Relaxed structures: Fm-3m LiCl(100) on Pa-3 RuS2(100)

5 cells of LiCl(100) on 2 of RuS2(100), with [031] along [011]; the film is strained by −1.1% and −1.1% in the plane and +1.0% along its normal. The learned potential PET-MAD placed the film on the substrate, for up to three pairs of terminations. DFT then relaxed up to 6 Å on each side of the interface, with the rest of the substrate held and the rest of the film rigid, and the same atoms of each slab alone.

The interface (40 Cl, 40 Li, 32 Ru and 64 S atoms), relaxed in r2SCAN+rVV10:
176
Lattice="5.6178 5.6178 0 -5.6178 5.6178 0 0 0 56" pbc="T T F"
S -2.177 3.375 7.086
S -0.63 6.182 7.081
S 4.988 6.182 7.081
S -2.177 8.993 7.086
Ru -0.032 2.696 7.783
Ru -2.772 5.503 7.785
Ru 2.845 5.503 7.785
Ru -0.032 8.313 7.783
S 0.631 4.908 8.29
S -3.439 7.717 8.288
S 2.179 7.717 8.288
S 0.631 10.526 8.29
S -0.623 2.156 9.853
S -2.183 4.965 9.856
S 3.435 4.965 9.856
S -0.623 7.774 9.853
Ru -2.794 2.804 10.496
Ru -0.011 5.613 10.496
Ru 5.607 5.613 10.496
Ru -2.794 8.422 10.496
S 0.641 3.44 11.136
S -3.448 6.249 11.137
S 2.17 6.249 11.137
S 0.641 9.058 11.136
S -0.629 0.629 12.68
S -2.18 3.438 12.68
S 3.438 3.438 12.68
S -0.629 6.247 12.68
Ru 0 2.809 13.308
Ru -2.809 5.618 13.308
Ru 2.809 5.618 13.308
Ru 0 8.427 13.308
S 2.18 2.18 13.937
S -4.989 4.989 13.937
S 0.629 4.989 13.937
S 2.18 7.798 13.937
S -0.629 2.18 15.488
S -2.18 4.989 15.488
S 3.438 4.989 15.488
S -0.629 7.798 15.488
Ru 0 0 16.117
Ru -2.809 2.809 16.117
Ru 2.809 2.809 16.117
Ru 0 5.618 16.117
S 0.629 3.438 16.746
S -3.438 6.247 16.746
S 2.18 6.247 16.746
S 0.629 9.055 16.746
S -0.629 0.629 18.297
S -2.18 3.438 18.297
S 3.438 3.438 18.297
S -0.629 6.247 18.297
Ru 0 2.809 18.926
Ru -2.809 5.618 18.926
Ru 2.809 5.618 18.926
Ru 0 8.427 18.926
S 2.18 2.18 19.555
S -4.989 4.989 19.555
S 0.629 4.989 19.555
S 2.18 7.798 19.555
S -0.629 2.18 21.106
S -2.18 4.989 21.106
S 3.438 4.989 21.106
S -0.629 7.798 21.106
Ru 0 0 21.735
Ru -2.809 2.809 21.735
Ru 2.809 2.809 21.735
Ru 0 5.618 21.735
S 0.629 3.438 22.364
S -3.438 6.247 22.364
S 2.18 6.247 22.364
S 0.629 9.055 22.364
S -2.174 3.435 23.898
S -0.637 6.249 23.904
S 4.983 6.242 23.905
S -2.174 9.054 23.912
Ru -0.005 2.799 24.528
Ru -2.805 5.608 24.533
Ru 2.807 5.611 24.547
Ru 0.001 8.423 24.554
S 0.632 4.971 25.17
S -3.433 7.791 25.19
S 2.171 7.78 25.179
S 0.626 10.599 25.194
S -0.634 2.123 26.705
S -2.182 4.928 26.712
S 3.441 4.932 26.753
S -0.626 7.743 26.763
Ru 0.028 5.52 27.234
Ru 2.779 8.346 27.238
Ru -2.825 8.334 27.294
Ru 0.023 11.173 27.276
S 0.613 3.388 27.893
S -3.441 6.212 27.906
S 2.153 6.207 27.917
S 0.675 9.059 27.929
Cl -2.125 8.576 29.931
Cl 4.935 6.243 30.01
Li 2.512 5.278 30.31
Li 0.358 9.572 30.413
Li 1.406 1.813 30.642
Li -1.895 2.921 31.027
Cl 0.283 4.104 31.023
Cl -3.027 5.088 30.982
Li -0.859 6.248 31.032
Cl 1.402 7.406 30.971
Cl 1.418 1.794 33.345
Li 0.344 4.073 33.41
Li -3.123 5.139 33.382
Cl 2.597 5.161 33.417
Li 1.414 7.409 33.394
Cl 0.227 9.675 33.382
Cl -1.922 2.861 33.466
Li 4.804 6.252 33.547
Cl -0.872 6.354 33.474
Li -1.982 8.582 33.598
Li 1.408 1.807 36.004
Li -1.962 2.931 36.004
Cl 0.285 4.054 36.004
Cl -3.086 5.178 36.004
Li 2.532 5.178 36.004
Li -0.839 6.302 36.004
Cl 4.779 6.302 36.004
Cl 1.408 7.425 36.004
Cl -1.962 8.549 36.004
Li 0.285 9.672 36.004
Cl 1.408 1.807 38.57
Cl -1.962 2.931 38.57
Li 0.285 4.054 38.57
Li -3.086 5.178 38.57
Cl 2.532 5.178 38.57
Cl -0.839 6.302 38.57
Li 4.779 6.302 38.57
Li 1.408 7.425 38.57
Li -1.962 8.549 38.57
Cl 0.285 9.672 38.57
Li 1.408 1.807 41.137
Li -1.962 2.931 41.137
Cl 0.285 4.054 41.137
Cl -3.086 5.178 41.137
Li 2.532 5.178 41.137
Li -0.839 6.302 41.137
Cl 4.779 6.302 41.137
Cl 1.408 7.425 41.137
Cl -1.962 8.549 41.137
Li 0.285 9.672 41.137
Cl 1.408 1.807 43.703
Cl -1.962 2.931 43.703
Li 0.285 4.054 43.703
Li -3.086 5.178 43.703
Cl 2.532 5.178 43.703
Cl -0.839 6.302 43.703
Li 4.779 6.302 43.703
Li 1.408 7.425 43.703
Li -1.962 8.549 43.703
Cl 0.285 9.672 43.703
Cl 0.285 4.054 46.242
Cl -3.086 5.177 46.242
Cl 4.779 6.301 46.242
Cl 1.408 7.424 46.242
Cl -1.962 8.548 46.242
Li 1.416 1.814 46.309
Li -1.954 2.938 46.309
Li 2.54 5.185 46.309
Li -0.831 6.308 46.309
Li 0.293 9.679 46.309
Li 0.288 4.059 48.684
Li -3.083 5.183 48.684
Li 4.782 6.306 48.684
Li 1.411 7.43 48.684
Li -1.959 8.553 48.684
Cl 1.411 1.807 48.864
Cl -1.96 2.931 48.864
Cl 2.534 5.178 48.864
Cl -0.836 6.302 48.864
Cl 0.287 9.672 48.864

The strained slab of Fm-3m LiCl(100) alone (40 Cl and 40 Li atoms), relaxed in r2SCAN+rVV10:
80
Lattice="5.6178 5.6178 0 -5.6178 5.6178 0 0 0 32" pbc="T T F"
Cl 0.246 4.093 6.991
Cl -3.127 5.214 6.988
Cl 4.744 6.338 6.984
Cl 1.373 7.465 6.989
Cl -2.001 8.588 6.997
Li 1.383 1.849 7.178
Li -1.995 2.975 7.176
Li 2.506 5.225 7.183
Li -0.872 6.344 7.178
Li 0.247 9.716 7.181
Li 0.248 4.096 9.529
Li -3.124 5.22 9.532
Li 4.743 6.341 9.529
Li 1.376 7.469 9.53
Li -2.003 8.587 9.54
Cl 1.37 1.845 9.612
Cl -1.998 2.968 9.614
Cl 2.494 5.217 9.615
Cl -0.877 6.34 9.618
Cl 0.25 9.71 9.616
Li 1.371 1.845 12.157
Li -2 2.969 12.157
Cl 0.247 4.092 12.157
Cl -3.123 5.216 12.157
Li 2.494 5.216 12.157
Li -0.876 6.34 12.157
Cl 4.742 6.34 12.157
Cl 1.371 7.463 12.157
Cl -2 8.587 12.157
Li 0.247 9.71 12.157
Cl 1.371 1.845 14.723
Cl -2 2.969 14.723
Li 0.247 4.092 14.723
Li -3.123 5.216 14.723
Cl 2.494 5.216 14.723
Cl -0.876 6.34 14.723
Li 4.742 6.34 14.723
Li 1.371 7.463 14.723
Li -2 8.587 14.723
Cl 0.247 9.71 14.723
Li 1.371 1.845 17.29
Li -2 2.969 17.29
Cl 0.247 4.092 17.29
Cl -3.123 5.216 17.29
Li 2.494 5.216 17.29
Li -0.876 6.34 17.29
Cl 4.742 6.34 17.29
Cl 1.371 7.463 17.29
Cl -2 8.587 17.29
Li 0.247 9.71 17.29
Cl 1.371 1.845 19.856
Cl -2 2.969 19.856
Li 0.247 4.092 19.856
Li -3.123 5.216 19.856
Cl 2.494 5.216 19.856
Cl -0.876 6.34 19.856
Li 4.742 6.34 19.856
Li 1.371 7.463 19.856
Li -2 8.587 19.856
Cl 0.247 9.71 19.856
Cl 0.247 4.092 22.394
Cl -3.124 5.215 22.394
Cl 4.741 6.339 22.394
Cl 1.371 7.462 22.394
Cl -2 8.586 22.394
Li 1.379 1.852 22.462
Li -1.992 2.976 22.462
Li 2.502 5.223 22.462
Li -0.868 6.346 22.462
Li 0.255 9.717 22.462
Li 0.25 4.097 24.837
Li -3.121 5.221 24.837
Li 4.744 6.344 24.837
Li 1.374 7.468 24.837
Li -1.997 8.591 24.837
Cl 1.373 1.845 25.016
Cl -1.997 2.969 25.016
Cl 2.497 5.216 25.016
Cl -0.874 6.339 25.016
Cl 0.25 9.71 25.016
